Relaxed structures: AsTe

In AsTe, a fraction x of the As atoms was replaced by P. Every composition used one cell of 24 atoms with 12 of these sites, and the atoms and the lattice relaxed.

AsTe (C2/m), relaxed in r2SCAN+D3(BJ):
{"group": "C2/m", "cell": {"a": 6.944, "b": 4.006, "c": 22.945, "beta": 90.03}, "sites": [["As", "4i", 0.0024, 0, 0.1373], ["As", "4i", 0.1669, 0.5, 0.5266], ["As", "4i", 0.1681, 0.5, 0.2994], ["Te", "4i", 0.0011, 0, 0.3691], ["Te", "4i", 0.166, 0.5, 0.7818], ["Te", "4i", 0.1675, 0.5, 0.0675]]}

AsTe (C2/m), relaxed in rVV10:
{"group": "C2/m", "cell": {"a": 7.132, "b": 4.121, "c": 23.15, "beta": 90.05}, "sites": [["As", "4i", 0.0014, 0, 0.8671], ["As", "4i", 0.1666, 0.5, 0.4732], ["As", "4i", 0.167, 0.5, 0.702], ["Te", "4i", 0.0001, 0, 0.6321], ["Te", "4i", 0.1663, 0.5, 0.2154], ["Te", "4i", 0.1675, 0.5, 0.9372]]}

As2PTe3 (Cm), relaxed in rVV10:
{"group": "Cm", "cell": {"a": 47.224, "b": 4.063, "c": 7.025, "beta": 97.33}, "sites": [["As", "2a", 0.0719, 0, 0.0914], ["As", "2a", 0.1554, 0, 0.8202], ["As", "2a", 0.2361, 0.5, 0.0646], ["As", "2a", 0.238, 0, 0.5834], ["As", "2a", 0.2645, 0.5, 0.431], ["As", "2a", 0.3431, 0, 0.678], ["As", "2a", 0.3567, 0.5, 0.2016], ["As", "2a", 0.4279, 0, 0.4088], ["P", "2a", 0.0599, 0.5, 0.5578], ["P", "2a", 0.1426, 0.5, 0.2911], ["P", "2a", 0.2608, 0, 0.9257], ["P", "2a", 0.4422, 0.5, 0.9433], ["Te", "2a", 0.031, 0, 0.7016], ["Te", "2a", 0.033, 0.5, 0.2133], ["Te", "2a", 0.1072, 0, 0.4422], ["Te", "2a", 0.1096, 0.5, 0.949], ["Te", "2a", 0.1813, 0, 0.1892], ["Te", "2a", 0.1858, 0.5, 0.6667], ["Te", "2a", 0.3124, 0.5, 0.8286], ["Te", "2a", 0.3164, 0, 0.3127], ["Te", "2a", 0.3914, 0.5, 0.5597], ["Te", "2a", 0.3944, 0, 0.0517], ["Te", "2a", 0.4675, 0.5, 0.2901], ["Te", "2a", 0.4708, 0, 0.7983]]}

As7P5Te12 (Cm), relaxed in rVV10:
{"group": "Cm", "cell": {"a": 47.156, "b": 4.046, "c": 7.015, "beta": 97.4}, "sites": [["As", "2a", 0.0712, 0.5, 0.5886], ["As", "2a", 0.1555, 0.5, 0.3211], ["As", "2a", 0.237, 0, 0.5632], ["As", "2a", 0.2383, 0.5, 0.084], ["As", "2a", 0.2647, 0, 0.9311], ["As", "2a", 0.3564, 0, 0.7084], ["As", "2a", 0.4414, 0, 0.4343], ["P", "2a", 0.0608, 0, 0.0555], ["P", "2a", 0.1425, 0, 0.7927], ["P", "2a", 0.2619, 0.5, 0.4255], ["P", "2a", 0.3417, 0.5, 0.1749], ["P", "2a", 0.4263, 0.5, 0.9017], ["Te", "2a", 0.0321, 0, 0.7146], ["Te", "2a", 0.0323, 0.5, 0.2025], ["Te", "2a", 0.1076, 0.5, 0.9421], ["Te", "2a", 0.1094, 0, 0.4496], ["Te", "2a", 0.1816, 0.5, 0.6903], ["Te", "2a", 0.186, 0, 0.1675], ["Te", "2a", 0.3134, 0, 0.3201], ["Te", "2a", 0.3165, 0.5, 0.824], ["Te", "2a", 0.3914, 0, 0.0566], ["Te", "2a", 0.3944, 0.5, 0.5608], ["Te", "2a", 0.4649, 0, 0.8061], ["Te", "2a", 0.4726, 0.5, 0.2847]]}

AsP5Te6 (Cm), relaxed in r2SCAN+D3(BJ):
{"group": "Cm", "cell": {"a": 6.73, "b": 3.869, "c": 22.415, "beta": 90.11}, "sites": [["As", "2a", 0.193, 0.5, 0.478], ["P", "2a", 0.1423, 0.5, 0.7006], ["P", "2a", 0.3226, 0, 0.2973], ["P", "2a", 0.3601, 0, 0.5295], ["P", "2a", 0.4804, 0.5, 0.1393], ["P", "2a", 0.4863, 0.5, 0.859], ["Te", "2a", 0.0065, 0, 0.3669], ["Te", "2a", 0.168, 0.5, 0.2185], ["Te", "2a", 0.1746, 0.5, 0.9287], ["Te", "2a", 0.3331, 0, 0.7809], ["Te", "2a", 0.336, 0, 0.0701], ["Te", "2a", 0.4973, 0.5, 0.6313]]}

AsP5Te6 (Cm), relaxed in rVV10:
{"group": "Cm", "cell": {"a": 6.95, "b": 3.974, "c": 22.643, "beta": 90.17}, "sites": [["As", "2a", 0.2026, 0.5, 0.4769], ["P", "2a", 0.1296, 0.5, 0.703], ["P", "2a", 0.3197, 0, 0.2952], ["P", "2a", 0.3711, 0, 0.5282], ["P", "2a", 0.4682, 0.5, 0.1337], ["P", "2a", 0.4784, 0.5, 0.8647], ["Te", "2a", 0.013, 0, 0.3651], ["Te", "2a", 0.1737, 0.5, 0.2154], ["Te", "2a", 0.1767, 0.5, 0.935], ["Te", "2a", 0.3357, 0, 0.0639], ["Te", "2a", 0.336, 0, 0.7853], ["Te", "2a", 0.4952, 0.5, 0.6336]]}

PTe (C2/m), relaxed in r2SCAN+D3(BJ) (doubtful: the cell's symmetry or starting geometry may have kept it from a lower structure):
{"group": "C2/m", "cell": {"a": 6.711, "b": 3.829, "c": 22.016, "beta": 90.28}, "sites": [["P", "4i", 0.017, 0, 0.1448], ["P", "4i", 0.1709, 0.5, 0.5238], ["P", "4i", 0.1795, 0.5, 0.3075], ["Te", "4i", 0.0094, 0, 0.3782], ["Te", "4i", 0.1591, 0.5, 0.7749], ["Te", "4i", 0.1724, 0.5, 0.0735]]}

PTe (C2/m), relaxed in rVV10 (doubtful: the cell's symmetry or starting geometry may have kept it from a lower structure):
{"group": "C2/m", "cell": {"a": 6.832, "b": 3.943, "c": 22.586, "beta": 90.03}, "sites": [["P", "4i", 0.0056, 0, 0.8614], ["P", "4i", 0.1671, 0.5, 0.4768], ["P", "4i", 0.1703, 0.5, 0.6976], ["Te", "4i", 0.002, 0, 0.6282], ["Te", "4i", 0.1643, 0.5, 0.2196], ["Te", "4i", 0.1694, 0.5, 0.9318]]}
